Relaxed structures from a DFT study of interstitial Cu at the coherent twin boundary on (111) in InP (F-43m); a rotation twin

They can include metastable forms, forms that only their symmetry keeps from distorting, and reference structures, such as a clean host or a free molecule. Many lattices were held, and may come from another functional. Learned potentials proposed many of the starting structures, and made any amorphous part.

A periodic cell with the fault and a point defect at one site (1 Cu, 120 In and 120 P atoms, charge +1), relaxed in r2SCAN:
241
Lattice="12.6145 -7.283 0 0 14.566 0 0 0 34.3467" pbc="T T T"
P 2.101 10.901 2.548
P 6.309 10.901 2.548
P 10.502 -3.648 2.551
P 4.205 -0.038 2.555
P 8.415 -0.009 2.554
P 2.106 3.631 2.572
P 6.304 3.631 2.572
P 10.522 3.635 2.551
P 0.005 7.267 2.561
P 4.205 7.276 2.558
P 8.405 7.267 2.561
P 12.61 7.274 2.554
In 12.603 -4.862 3.388
In 6.322 -1.243 3.389
In 10.516 -1.224 3.41
In 4.205 2.386 3.372
In 8.422 2.421 3.388
In 2.111 6.063 3.42
In 6.3 6.063 3.42
In 10.509 6.059 3.41
In 0.001 9.694 3.411
In 4.205 9.702 3.413
In 8.41 9.694 3.411
In 2.089 13.324 3.389
P 12.554 -4.818 5.972
P 6.325 -1.259 5.969
P 10.509 -1.218 5.988
P 4.206 2.408 6.004
P 8.472 2.466 5.972
P 2.115 6.069 6
P 6.295 6.068 5.999
P 10.516 6.066 5.988
P 0.009 9.696 5.99
P 4.205 9.716 5.991
P 8.401 9.696 5.99
P 2.086 13.307 5.969
In 1.966 1.165 6.744
In 6.446 1.166 6.743
In 8.428 -2.452 6.864
In 4.205 -2.428 6.862
In 10.536 1.2 6.864
In 12.597 4.831 6.864
In 0.005 4.887 6.864
In 4.205 4.853 6.877
In 8.406 4.887 6.864
In 2.113 8.499 6.864
In 6.298 8.498 6.863
In 10.489 8.483 6.864
Cu 4.206 1.549 8.182
P 10.533 -6.057 9.442
P 8.405 -2.408 9.443
P 2.183 1.22 9.418
P 6.229 1.22 9.418
P 10.491 1.226 9.442
P 0.004 4.882 9.44
P 8.405 4.883 9.44
P 2.09 8.522 9.443
P 6.319 8.522 9.443
P 4.205 12.132 9.438
P 0.005 12.158 9.443
P 4.205 4.911 9.472
In 8.425 -4.836 10.307
In 2.12 -1.215 10.307
In 6.29 -1.214 10.307
In 10.505 -1.201 10.31
In 12.599 2.447 10.307
In 0.027 2.455 10.27
In 8.383 2.456 10.271
In 2.087 6.111 10.323
In 6.322 6.111 10.323
In 10.519 6.082 10.31
In 4.204 9.709 10.311
In 4.205 2.588 10.554
P 0.013 2.423 12.848
P 8.395 2.424 12.849
P 8.415 -4.851 12.876
P 6.31 -1.216 12.876
P 10.513 -1.21 12.877
P 12.608 2.431 12.876
P 2.099 6.081 12.89
P 6.309 6.08 12.89
P 10.51 6.073 12.877
P 4.204 9.713 12.879
P 2.098 13.35 12.875
P 4.204 2.431 13.043
In 12.613 -7.281 13.74
In 10.521 -3.642 13.728
In 8.41 0.002 13.739
In 12.607 0.009 13.749
In 10.501 3.641 13.728
In 8.416 7.292 13.748
In 2.098 10.921 13.741
In 6.31 10.921 13.742
In 4.204 -0.05 13.772
In 2.06 3.669 13.785
In 6.348 3.67 13.785
In 4.204 7.291 13.754
P 12.613 -7.28 16.308
P 6.307 -3.64 16.311
P 10.517 -3.64 16.301
P 4.204 -0.006 16.334
P 8.41 0.003 16.307
P 12.611 0.005 16.317
P 2.092 3.648 16.343
P 6.316 3.648 16.344
P 10.506 3.643 16.301
P 4.204 7.288 16.32
P 8.412 7.288 16.317
P 2.102 10.926 16.311
In 10.514 -6.063 17.175
In 8.413 -2.428 17.166
In 12.603 -2.418 17.19
In 2.097 1.212 17.182
In 6.311 1.211 17.182
In 10.509 1.22 17.175
In 4.204 4.863 17.184
In 8.421 4.865 17.19
In 12.61 4.855 17.166
In 2.1 8.5 17.178
In 6.309 8.5 17.178
In 4.204 12.13 17.185
P 10.514 -6.067 19.745
P 8.411 -2.427 19.738
P 10.51 1.216 19.745
P 12.613 4.856 19.738
P 2.101 8.498 19.748
P 6.308 8.499 19.748
P 12.61 -2.424 19.756
P 2.101 1.213 19.75
P 6.308 1.214 19.75
P 4.205 4.857 19.752
P 8.413 4.859 19.756
P 4.205 12.135 19.753
In 8.411 -4.853 20.604
In 6.309 -1.215 20.604
In 10.506 -1.21 20.608
In -0.001 2.429 20.608
In 4.204 2.427 20.606
In 8.41 2.429 20.608
In 12.612 2.43 20.604
In 2.101 6.071 20.608
In 6.308 6.072 20.608
In 10.516 6.073 20.608
In 4.204 9.708 20.609
In 2.1 13.35 20.604
P 8.41 -4.855 23.175
P 6.308 -1.215 23.175
P 10.51 -1.213 23.178
P 0 2.427 23.178
P 4.205 2.427 23.177
P 8.409 2.427 23.178
P 2.102 6.069 23.178
P 6.307 6.069 23.178
P 10.514 6.07 23.178
P -0.001 9.711 23.175
P 4.205 9.709 23.179
P 2.101 13.351 23.175
In 6.307 -3.643 24.036
In 10.512 -3.642 24.037
In 0.001 0 24.039
In 4.205 -0.002 24.034
In 8.408 0 24.039
In 2.102 3.641 24.037
In 6.307 3.641 24.037
In 10.512 3.641 24.037
In -0.001 7.283 24.036
In 4.204 7.281 24.039
In 8.41 7.283 24.036
In 2.102 10.923 24.037
P 10.513 -3.644 26.617
P 4.205 -0.003 26.615
P 8.41 -0.003 26.619
P 2.103 3.638 26.617
P 6.308 3.638 26.617
P 10.512 3.639 26.617
P 0.001 7.28 26.616
P 4.205 7.279 26.619
P 8.41 7.28 26.616
P 2.103 10.922 26.617
P 6.308 10.922 26.616
P 0 14.563 26.619
In 6.307 -1.216 27.468
In 10.514 -1.217 27.469
In 0 2.425 27.47
In 4.205 2.424 27.468
In 8.41 2.425 27.47
In 2.102 6.065 27.468
In 6.308 6.065 27.468
In 10.511 6.066 27.469
In 0 9.708 27.468
In 4.205 9.708 27.467
In 8.41 9.708 27.468
In 2.103 13.35 27.468
P 6.307 -1.218 30.043
P 10.515 -1.22 30.045
P -0.001 2.421 30.046
P 4.205 2.422 30.045
P 8.41 2.422 30.046
P 2.102 6.062 30.044
P 6.307 6.062 30.044
P 10.51 6.063 30.045
P 0.001 9.705 30.043
P 4.205 9.705 30.043
P 8.409 9.705 30.043
P 2.103 13.348 30.043
In 8.41 -2.432 30.891
In 2.103 1.209 30.896
In 6.308 1.209 30.896
In 10.514 1.208 30.894
In 0.002 4.848 30.898
In 4.205 4.849 30.896
In 8.408 4.849 30.898
In 2.103 8.49 30.892
In 6.307 8.489 30.892
In 10.51 8.491 30.894
In 0 12.133 30.891
In 4.205 12.133 30.892
P 8.408 -2.434 33.469
P 2.103 1.207 33.476
P 6.308 1.207 33.476
P 10.516 1.205 33.473
P 0.002 4.845 33.479
P 4.205 4.848 33.477
P 8.408 4.845 33.479
P 2.102 8.485 33.47
P 6.308 8.486 33.47
P 10.509 8.488 33.474
P 0.002 12.132 33.469
P 4.205 12.128 33.47
In 10.509 -3.649 34.318
In 4.205 -0.011 34.316
In 8.413 -0.007 34.319
In 2.106 3.633 34.33
In 6.305 3.634 34.33
In 10.516 3.634 34.318
In 0.003 7.273 34.327
In 4.205 7.276 34.324
In 8.408 7.273 34.326
In 12.612 7.276 34.319
In 2.102 10.912 34.316
In 6.308 10.913 34.316

A periodic cell with the fault and a point defect at one site (1 Cu, 120 In and 120 P atoms, charge +1), relaxed in r2SCAN:
241
Lattice="12.6145 -7.283 0 0 14.566 0 0 0 34.3467" pbc="T T T"
Cu 4.207 4.2 1.482
P 2.141 3.661 2.55
P 6.273 3.661 2.549
P 10.529 -3.638 2.56
P 4.207 -0.041 2.562
P 8.402 -0.014 2.555
P 12.605 0.006 2.564
P 10.498 3.645 2.56
P 4.206 7.279 2.566
P 8.422 7.289 2.564
P 2.098 10.911 2.563
P 6.315 10.91 2.564
P 0.011 14.552 2.555
In 8.424 -4.853 3.434
In 12.608 -4.883 3.426
In 6.315 -1.239 3.438
In 10.512 -1.213 3.435
In 8.42 2.4 3.426
In 12.604 2.431 3.434
In 10.516 6.07 3.434
In 4.206 9.715 3.437
In 2.099 13.328 3.438
In 4.207 2.321 3.523
In 2.086 6.099 3.451
In 6.327 6.1 3.45
P 8.416 -4.853 6.001
P 6.309 -1.218 6.005
P 10.51 -1.211 6.001
P 0.013 2.435 5.992
P 8.4 2.435 5.992
P 12.612 2.429 6.001
P 2.101 6.074 6.011
P 6.312 6.074 6.011
P 10.518 6.072 6.001
P 4.207 9.71 6.004
P 2.105 13.348 6.005
P 4.207 2.43 6.056
In 10.519 -6.065 6.865
In 8.413 -2.429 6.874
In 12.611 -2.423 6.873
In 2.093 1.202 6.885
In 6.321 1.201 6.885
In 10.509 1.218 6.865
In 4.207 4.876 6.88
In 8.417 4.861 6.872
In 2.101 8.505 6.875
In 6.313 8.505 6.874
In 0.001 12.137 6.874
In 4.207 12.136 6.876
P 10.516 -6.07 9.44
P 8.411 -2.431 9.447
P 10.511 1.213 9.44
P 0 4.853 9.446
P 8.412 4.852 9.446
P 2.103 8.496 9.448
P 6.31 8.496 9.448
P 0.001 12.136 9.447
P 4.206 12.136 9.45
P 2.101 1.209 9.455
P 6.311 1.21 9.455
P 4.206 4.855 9.451
In 8.414 -4.858 10.305
In 12.613 -4.856 10.311
In 6.309 -1.22 10.311
In 10.512 -1.215 10.305
In 4.206 2.425 10.307
In 8.414 2.426 10.311
In 12.613 2.425 10.305
In 2.101 6.068 10.308
In 6.311 6.069 10.308
In 10.514 6.068 10.305
In 4.206 9.708 10.308
In 2.103 13.346 10.311
P 6.308 -1.219 12.879
P 10.513 -1.217 12.874
P 0 2.424 12.879
P 4.206 2.424 12.876
P 8.411 2.424 12.879
P 2.102 6.065 12.876
P 6.309 6.065 12.876
P 10.513 6.066 12.874
P 0 9.706 12.875
P 4.206 9.706 12.877
P 8.411 9.706 12.875
P 2.103 13.347 12.879
In 10.512 -3.644 13.735
In 4.205 -0.004 13.735
In 8.411 -0.004 13.735
In 2.103 3.637 13.735
In 6.308 3.637 13.736
In 10.514 3.639 13.735
In 0 7.279 13.736
In 4.205 7.278 13.734
In 8.411 7.279 13.735
In 2.102 10.919 13.735
In 6.309 10.919 13.736
In 0 14.561 13.736
P 10.512 -3.647 16.307
P 4.205 -0.006 16.307
P 8.41 -0.006 16.308
P 2.103 3.635 16.307
P 6.307 3.636 16.307
P 10.512 3.636 16.307
P 0 7.277 16.307
P 4.205 7.277 16.307
P 8.41 7.277 16.307
P 2.102 10.918 16.307
P 6.308 10.918 16.308
P 0 14.56 16.308
In 8.41 -2.434 17.165
In 2.102 1.208 17.164
In 6.307 1.207 17.164
In 10.512 1.208 17.164
In 0 4.849 17.163
In 4.204 4.849 17.164
In 8.41 4.85 17.163
In 2.102 8.49 17.164
In 6.307 8.49 17.163
In 10.512 8.491 17.164
In 0 12.132 17.165
In 4.205 12.132 17.163
P 8.409 -2.436 19.74
P 2.102 1.206 19.738
P 6.306 1.206 19.738
P 10.511 1.206 19.738
P 0 4.848 19.738
P 4.204 4.847 19.738
P 8.409 4.848 19.738
P 2.101 8.488 19.738
P 6.307 8.489 19.738
P 10.512 8.489 19.738
P -0.001 12.13 19.74
P 4.204 12.13 19.737
In 6.306 -1.222 20.591
In 10.512 -1.222 20.592
In 0 2.421 20.592
In 4.204 2.42 20.592
In 8.409 2.42 20.592
In 2.102 6.061 20.592
In 6.306 6.061 20.592
In 10.51 6.061 20.592
In -0.001 9.702 20.592
In 4.204 9.702 20.591
In 8.409 9.702 20.592
In 2.103 13.344 20.591
P 6.305 -1.223 23.167
P 10.512 -1.222 23.169
P 0 2.42 23.168
P 4.204 2.419 23.169
P 8.408 2.42 23.168
P 2.102 6.06 23.169
P 6.305 6.06 23.169
P 10.51 6.061 23.169
P -0.001 9.699 23.169
P 4.204 9.7 23.167
P 8.409 9.699 23.168
P 2.102 13.343 23.167
In 10.51 -3.651 24.022
In 4.204 -0.008 24.024
In 8.408 -0.009 24.021
In 2.102 3.633 24.026
In 6.305 3.633 24.026
In 10.511 3.632 24.022
In 0.001 7.272 24.027
In 4.204 7.273 24.026
In 8.406 7.272 24.027
In 2.102 10.914 24.021
In 6.306 10.915 24.021
In -0.001 14.557 24.02
P 10.51 -3.652 26.607
P 4.204 -0.009 26.611
P 8.408 -0.009 26.606
P 2.102 3.632 26.613
P 6.306 3.632 26.613
P 10.513 3.631 26.607
P 0.003 7.269 26.614
P 4.204 7.273 26.614
P 8.405 7.269 26.614
P 2.102 10.913 26.606
P 6.306 10.913 26.606
P 0 14.557 26.605
In 12.612 -4.866 27.454
In 6.307 -1.226 27.452
In 10.509 -1.224 27.452
In 4.204 2.419 27.458
In 8.411 2.417 27.454
In 2.106 6.058 27.467
In 6.302 6.057 27.466
In 10.514 6.059 27.452
In 0 9.699 27.455
In 4.204 9.703 27.458
In 8.408 9.699 27.455
In 2.101 13.34 27.452
P 12.611 -4.867 30.035
P 6.308 -1.234 30.031
P 10.505 -1.222 30.031
P 4.205 2.402 30.046
P 8.413 2.417 30.035
P 10.519 6.061 30.031
P 0.001 9.696 30.035
P 4.205 9.703 30.038
P 8.408 9.697 30.035
P 2.101 13.332 30.031
P 2.106 6.057 30.056
P 6.303 6.056 30.055
In 8.41 -2.443 30.887
In 12.605 -2.437 30.873
In 2.092 1.19 30.874
In 6.318 1.19 30.874
In 10.515 1.202 30.888
In 4.205 4.824 30.879
In 8.42 4.846 30.872
In 2.105 8.493 30.891
In 6.305 8.492 30.891
In 10.509 8.486 30.887
In 0 12.122 30.887
In 4.205 12.129 30.892
P 4.207 -2.428 33.473
P 8.407 -2.443 33.466
P 12.574 -2.405 33.455
P 2.095 1.174 33.456
P 6.319 1.175 33.456
P 10.513 1.207 33.468
P 4.207 4.845 33.525
P 8.454 4.879 33.455
P 2.1 8.5 33.47
P 6.312 8.5 33.47
P 10.515 8.491 33.468
P 0.006 12.124 33.466
In 10.499 -3.655 34.332
In 6.305 -3.641 34.336
In 4.207 -0.005 34.334
In 8.427 -0.024 34.327
In 1.997 3.592 34.255
In 6.418 3.592 34.255
In 10.529 3.628 34.332
In 0.003 7.298 34.34
In 4.206 7.317 34.331
In 8.41 7.298 34.339
In 12.602 7.26 34.327
In 2.108 10.926 34.336

A periodic cell with the fault and a point defect at one site (1 Cu, 120 In and 120 P atoms, charge +1), relaxed in r2SCAN:
241
Lattice="12.6145 -7.283 0 0 14.566 0 0 0 34.3467" pbc="T T T"
Cu 2.145 1.245 1.666
P 0.05 0.03 2.546
P 4.16 0.029 2.547
P 2.103 3.592 2.548
P 10.489 -3.628 2.56
P 8.399 0.014 2.562
P 12.61 -0.015 2.562
P 10.528 3.649 2.563
P 6.332 3.657 2.559
P 4.21 7.27 2.562
P 8.422 7.296 2.562
P 2.102 10.899 2.56
P 6.29 10.931 2.562
In 8.395 -4.845 3.436
In 6.31 -1.212 3.432
In 10.498 -1.205 3.437
In 8.425 2.438 3.437
In 2.104 6.075 3.433
In 6.323 6.08 3.437
In 10.517 6.074 3.43
In -0.001 9.696 3.436
In 4.204 9.697 3.437
In 12.559 -4.821 3.475
In 4.265 2.464 3.479
In 2.103 13.289 3.475
P 8.405 -4.851 6.003
P 12.612 -4.853 6.027
P 6.296 -1.206 5.998
P 10.507 -1.211 6.004
P 4.207 2.43 6.029
P 8.413 2.432 6.004
P 2.102 6.058 5.999
P 6.312 6.072 6.004
P 10.523 6.077 5.997
P 0.001 9.706 6.004
P 4.204 9.707 6.004
P 2.102 13.35 6.026
In 8.404 -2.423 6.869
In 12.608 -2.419 6.88
In 2.102 1.214 6.882
In 6.318 1.216 6.881
In 10.512 1.215 6.876
In 12.61 4.847 6.88
In 4.211 4.865 6.881
In 8.416 4.86 6.869
In 2.102 8.491 6.87
In 6.307 8.498 6.876
In 10.501 8.499 6.88
In 4.208 12.13 6.88
P 8.407 -2.426 9.444
P 10.512 1.214 9.449
P 8.412 4.857 9.444
P 2.102 8.494 9.445
P 6.307 8.498 9.449
P 10.51 -6.069 9.452
P 4.206 -2.429 9.452
P 12.613 -2.425 9.452
P 2.102 1.214 9.453
P 6.309 1.215 9.453
P 4.206 4.858 9.453
P 12.613 4.854 9.452
In 8.407 -4.853 10.31
In 12.612 -4.854 10.31
In 6.307 -1.213 10.313
In 10.508 -1.213 10.31
In 4.206 2.429 10.311
In 8.412 2.431 10.31
In 2.102 6.07 10.313
In 6.31 6.071 10.31
In 10.511 6.069 10.313
In 0 9.708 10.31
In 4.203 9.708 10.31
In 2.102 13.35 10.31
P 8.409 -4.854 12.879
P 2.102 -1.214 12.879
P 6.307 -1.214 12.881
P 10.511 -1.213 12.879
P -0.001 2.428 12.879
P 4.205 2.428 12.879
P 8.41 2.429 12.879
P 2.102 6.07 12.881
P 6.308 6.069 12.879
P 10.512 6.07 12.881
P 0 9.71 12.879
P 4.204 9.71 12.879
In 6.306 -3.642 13.739
In 10.511 -3.641 13.738
In 0 0 13.739
In 4.204 0 13.738
In 8.409 0.001 13.738
In 2.102 3.642 13.738
In 6.307 3.642 13.739
In 10.512 3.641 13.738
In -0.001 7.283 13.739
In 4.205 7.283 13.738
In 8.409 7.284 13.738
In 2.102 10.924 13.738
P 6.307 -3.642 16.311
P 10.512 -3.641 16.31
P 0 0 16.311
P 4.205 0 16.31
P 8.41 0.001 16.31
P 2.102 3.642 16.31
P 6.307 3.642 16.311
P 10.512 3.641 16.31
P -0.001 7.283 16.311
P 4.205 7.283 16.31
P 8.409 7.284 16.31
P 2.102 10.924 16.31
In 10.512 -6.069 17.167
In 4.204 -2.427 17.167
In 8.409 -2.427 17.167
In 2.102 1.214 17.167
In 6.307 1.214 17.167
In 10.512 1.214 17.168
In 0 4.855 17.167
In 4.204 4.855 17.167
In 8.41 4.856 17.167
In 2.102 8.497 17.167
In 6.307 8.497 17.168
In 0 12.138 17.167
P 10.512 -6.069 19.742
P 4.205 -2.428 19.742
P 8.409 -2.428 19.742
P 2.102 1.213 19.742
P 6.307 1.214 19.742
P 10.512 1.214 19.743
P 0 4.855 19.742
P 4.205 4.855 19.742
P 8.41 4.855 19.741
P 2.102 8.496 19.742
P 6.307 8.497 19.743
P 0 12.138 19.742
In 8.41 -4.855 20.596
In 2.103 -1.214 20.596
In 6.306 -1.213 20.596
In 10.511 -1.215 20.596
In 0 2.428 20.596
In 4.204 2.427 20.596
In 8.409 2.428 20.596
In 2.102 6.068 20.596
In 6.307 6.069 20.596
In 10.512 6.069 20.595
In 0.001 9.711 20.596
In 4.204 9.71 20.596
P 8.411 -4.855 23.172
P 2.102 -1.214 23.173
P 6.306 -1.214 23.172
P 10.512 -1.216 23.172
P 0.001 2.427 23.172
P 4.204 2.427 23.172
P 8.409 2.428 23.172
P 2.102 6.067 23.172
P 6.307 6.067 23.172
P 10.513 6.069 23.172
P 0.001 9.711 23.172
P 4.204 9.711 23.172
In 6.307 -3.642 24.026
In 10.514 -3.643 24.03
In 0 0 24.029
In 4.204 0 24.029
In 8.409 -0.001 24.025
In 2.102 3.64 24.029
In 6.306 3.64 24.03
In 10.512 3.641 24.026
In 0 7.282 24.026
In 4.205 7.282 24.026
In 8.41 7.282 24.025
In 2.102 10.926 24.03
P 6.307 -3.642 26.611
P 10.515 -3.643 26.617
P 0 0 26.616
P 4.205 0 26.616
P 8.41 0 26.61
P 2.103 3.641 26.616
P 6.305 3.64 26.617
P 10.512 3.641 26.61
P 0 7.283 26.611
P 4.205 7.283 26.61
P 8.41 7.283 26.61
P 2.103 10.928 26.617
In 8.409 -4.856 27.458
In 2.103 -1.21 27.467
In 6.309 -1.215 27.458
In 10.512 -1.213 27.458
In 0.003 2.426 27.467
In 4.202 2.426 27.466
In 8.411 2.427 27.458
In 2.103 6.071 27.459
In 6.308 6.07 27.458
In 10.511 6.068 27.459
In 0 9.71 27.458
In 4.206 9.71 27.458
P 8.407 -4.854 30.037
P 6.31 -1.215 30.039
P 10.51 -1.211 30.037
P 8.413 2.43 30.037
P 2.102 6.072 30.039
P 6.311 6.071 30.037
P 10.51 6.068 30.039
P 0 9.707 30.038
P 4.206 9.707 30.037
P 2.102 -1.214 30.055
P -0.001 2.428 30.054
P 4.207 2.429 30.053
In 8.412 -2.428 30.891
In 12.612 -2.42 30.884
In 2.104 1.215 30.886
In 6.316 1.211 30.883
In 10.512 1.214 30.891
In 12.609 4.85 30.885
In 4.207 4.864 30.883
In 8.409 4.855 30.891
In 2.103 8.499 30.891
In 6.308 8.497 30.891
In 10.504 8.495 30.885
In 4.211 12.132 30.883
P 8.408 -2.426 33.472
P 12.594 -2.414 33.465
P 2.104 1.214 33.529
P 6.33 1.225 33.465
P 10.513 1.215 33.472
P 12.613 4.833 33.466
P 4.225 4.87 33.465
P 8.411 4.857 33.472
P 2.102 8.495 33.472
P 6.308 8.498 33.472
P 10.492 8.507 33.466
P 4.206 12.114 33.465
In 6.316 -3.647 34.333
In 10.505 -3.638 34.333
In 4.266 -0.035 34.285
In 8.421 -0.003 34.333
In 12.613 0.011 34.333
In 6.314 3.646 34.332
In 10.504 3.636 34.334
In 2.103 3.713 34.286
In 4.207 7.295 34.333
In 8.4 7.28 34.333
In 12.56 7.252 34.289
In 2.101 10.918 34.333

A periodic cell with the fault and a point defect at one site (1 Cu, 120 In and 120 P atoms, charge +1), relaxed in r2SCAN:
241
Lattice="12.6145 -7.283 0 0 14.566 0 0 0 34.3467" pbc="T T T"
P 10.465 -3.624 2.542
P 4.209 -0.045 2.542
P 6.344 3.66 2.543
P 12.598 7.239 2.542
P 8.403 -0.011 2.555
P 12.605 -0.001 2.558
P 2.097 3.629 2.609
P 10.511 3.622 2.553
P 4.202 7.281 2.557
P 8.405 7.272 2.555
P 2.097 10.92 2.561
P 6.297 10.904 2.553
In 12.503 -4.909 3.341
In 4.305 2.373 3.34
In 6.317 -1.243 3.413
In 10.508 -1.204 3.426
In 8.42 2.41 3.419
In 10.491 6.041 3.414
In 2.097 6.099 3.419
In 6.3 6.08 3.426
In -0.001 9.708 3.423
In 4.195 9.707 3.423
In 8.389 9.693 3.419
In 2.097 13.344 3.421
Cu 2.102 2.988 4.912
P 8.422 -4.855 5.992
P 6.296 -1.232 5.987
P 10.5 -1.213 5.996
P 0.037 2.443 5.982
P 4.164 2.442 5.982
P 8.393 2.428 5.992
P 12.606 2.409 5.996
P 2.1 6.06 6
P 6.315 6.07 5.996
P 10.52 6.052 5.988
P 4.209 9.692 5.996
P 2.1 13.308 5.995
In 8.407 -2.43 6.871
In 12.595 -2.402 6.89
In 6.314 1.184 6.86
In 10.498 1.211 6.871
In 12.608 4.826 6.875
In 4.221 4.88 6.89
In 8.409 4.854 6.871
In 2.101 8.497 6.874
In 6.318 8.494 6.871
In 10.503 8.467 6.861
In 4.208 12.11 6.875
In 2.101 1.104 6.962
P 10.521 -6.068 9.434
P 8.41 -2.426 9.445
P 6.303 1.216 9.433
P 10.511 1.214 9.445
P 8.413 4.857 9.445
P 2.104 8.497 9.448
P 6.312 8.497 9.445
P 0.002 12.134 9.448
P 4.207 12.134 9.448
P 2.104 1.21 9.501
P 0.001 4.86 9.458
P 4.208 4.86 9.458
In 8.413 -4.854 10.303
In 12.604 -4.846 10.32
In 6.307 -1.214 10.307
In 10.507 -1.21 10.314
In 4.219 2.437 10.32
In 8.41 2.429 10.303
In 2.105 6.075 10.317
In 6.316 6.074 10.314
In 10.516 6.068 10.307
In 0 9.707 10.311
In 4.209 9.707 10.311
In 2.105 13.33 10.327
P 8.418 -4.855 12.872
P 2.108 -1.218 12.89
P 6.313 -1.212 12.874
P 10.517 -1.213 12.88
P 0.003 2.428 12.885
P 4.213 2.429 12.884
P 8.412 2.428 12.872
P 2.108 6.071 12.882
P 6.314 6.07 12.881
P 10.517 6.072 12.874
P 0.005 9.71 12.879
P 4.211 9.711 12.879
In 6.315 -3.641 13.735
In 10.515 -3.639 13.743
In 0.003 -0.001 13.743
In 4.213 -0.001 13.742
In 8.414 0.002 13.739
In 2.108 3.643 13.741
In 6.316 3.644 13.743
In 10.515 3.642 13.734
In 0.004 7.284 13.742
In 4.212 7.284 13.742
In 8.416 7.285 13.74
In 2.108 10.919 13.745
P 6.316 -3.639 16.306
P 10.519 -3.64 16.312
P 0.007 0.001 16.312
P 4.213 0.001 16.311
P 8.416 0.002 16.309
P 2.11 3.643 16.31
P 6.315 3.643 16.312
P 10.518 3.643 16.305
P 0.007 7.285 16.311
P 4.212 7.285 16.311
P 8.417 7.285 16.309
P 2.11 10.924 16.313
In 10.519 -6.067 17.17
In 4.213 -2.427 17.168
In 8.416 -2.425 17.169
In 2.11 1.215 17.169
In 6.315 1.215 17.17
In 10.518 1.216 17.168
In 0.007 4.856 17.17
In 4.212 4.857 17.17
In 8.418 4.858 17.169
In 2.11 8.497 17.171
In 6.315 8.499 17.168
In 0.006 12.138 17.168
P 10.519 -6.069 19.742
P 4.212 -2.428 19.741
P 8.415 -2.428 19.741
P 2.108 1.214 19.741
P 6.313 1.214 19.742
P 10.518 1.214 19.74
P 0.006 4.856 19.741
P 4.211 4.855 19.741
P 8.416 4.855 19.741
P 2.108 8.496 19.743
P 6.314 8.498 19.74
P 0.006 12.138 19.741
In 8.416 -4.856 20.598
In 2.109 -1.215 20.596
In 6.313 -1.213 20.598
In 10.517 -1.214 20.597
In 0.006 2.428 20.598
In 4.21 2.427 20.598
In 8.416 2.427 20.598
In 2.109 6.068 20.598
In 6.313 6.07 20.597
In 10.518 6.069 20.598
In 0.005 9.71 20.598
In 4.21 9.71 20.598
P 6.31 -1.217 23.172
P 10.515 -1.218 23.17
P 0.003 2.424 23.171
P 4.207 2.425 23.171
P 8.412 2.424 23.172
P 2.105 6.065 23.172
P 6.31 6.065 23.17
P 10.515 6.066 23.172
P 0.003 9.707 23.171
P 4.207 9.707 23.171
P 8.412 9.707 23.172
P 2.105 13.349 23.17
In 10.515 -3.645 24.029
In 4.207 -0.003 24.029
In 8.413 -0.004 24.03
In 2.105 3.638 24.03
In 6.309 3.638 24.029
In 10.514 3.638 24.028
In 0.002 7.278 24.029
In 4.207 7.278 24.029
In 8.411 7.279 24.03
In 2.105 10.921 24.029
In 6.309 10.921 24.028
In 0.003 14.563 24.029
P 10.511 -3.651 26.613
P 4.203 -0.007 26.612
P 8.411 -0.01 26.613
P 2.101 3.633 26.614
P 6.305 3.632 26.613
P 10.511 3.633 26.611
P -0.001 7.273 26.612
P 4.202 7.273 26.612
P 8.405 7.273 26.613
P 12.613 7.276 26.612
P 2.101 10.917 26.612
P 6.305 10.916 26.611
In 12.613 -4.863 27.463
In 6.306 -1.222 27.458
In 10.513 -1.224 27.465
In 4.203 2.42 27.463
In 8.409 2.418 27.46
In 12.613 2.418 27.459
In 2.101 6.06 27.464
In 6.303 6.058 27.465
In 10.51 6.061 27.459
In 4.203 9.701 27.459
In 8.407 9.701 27.46
In 2.101 13.345 27.462
P 12.609 -4.868 30.043
P 6.301 -1.226 30.036
P 10.511 -1.23 30.045
P 4.2 2.415 30.044
P 8.406 2.414 30.038
P 12.609 2.413 30.037
P 2.097 6.057 30.045
P 6.298 6.052 30.045
P 10.508 6.057 30.037
P 4.2 9.696 30.037
P 8.402 9.697 30.038
P 2.097 13.34 30.041
In 8.403 -2.441 30.885
In 2.098 1.202 30.889
In 6.304 1.2 30.886
In 10.508 1.2 30.888
In -0.001 4.84 30.898
In 4.195 4.841 30.898
In 8.407 4.842 30.885
In 12.609 4.839 30.884
In 2.097 8.486 30.89
In 6.301 8.482 30.888
In 10.504 8.484 30.886
In 4.2 12.123 30.884
P 8.396 -2.441 33.464
P 12.612 -2.444 33.488
P 2.096 1.183 33.478
P 6.305 1.199 33.468
P 10.507 1.196 33.468
P 4.195 4.839 33.488
P 8.409 4.842 33.464
P 12.607 4.831 33.464
P 2.095 8.485 33.471
P 6.299 8.478 33.468
P 10.502 8.481 33.468
P 4.199 12.114 33.464
In 10.496 -3.656 34.307
In 4.209 -0.029 34.307
In 8.406 -0.016 34.321
In 12.61 -0.009 34.325
In 2.096 3.606 34.31
In 6.311 3.627 34.307
In 10.506 3.622 34.32
In 4.196 7.274 34.325
In 8.4 7.267 34.321
In 12.598 7.255 34.307
In 2.096 10.911 34.327
In 6.301 10.905 34.32
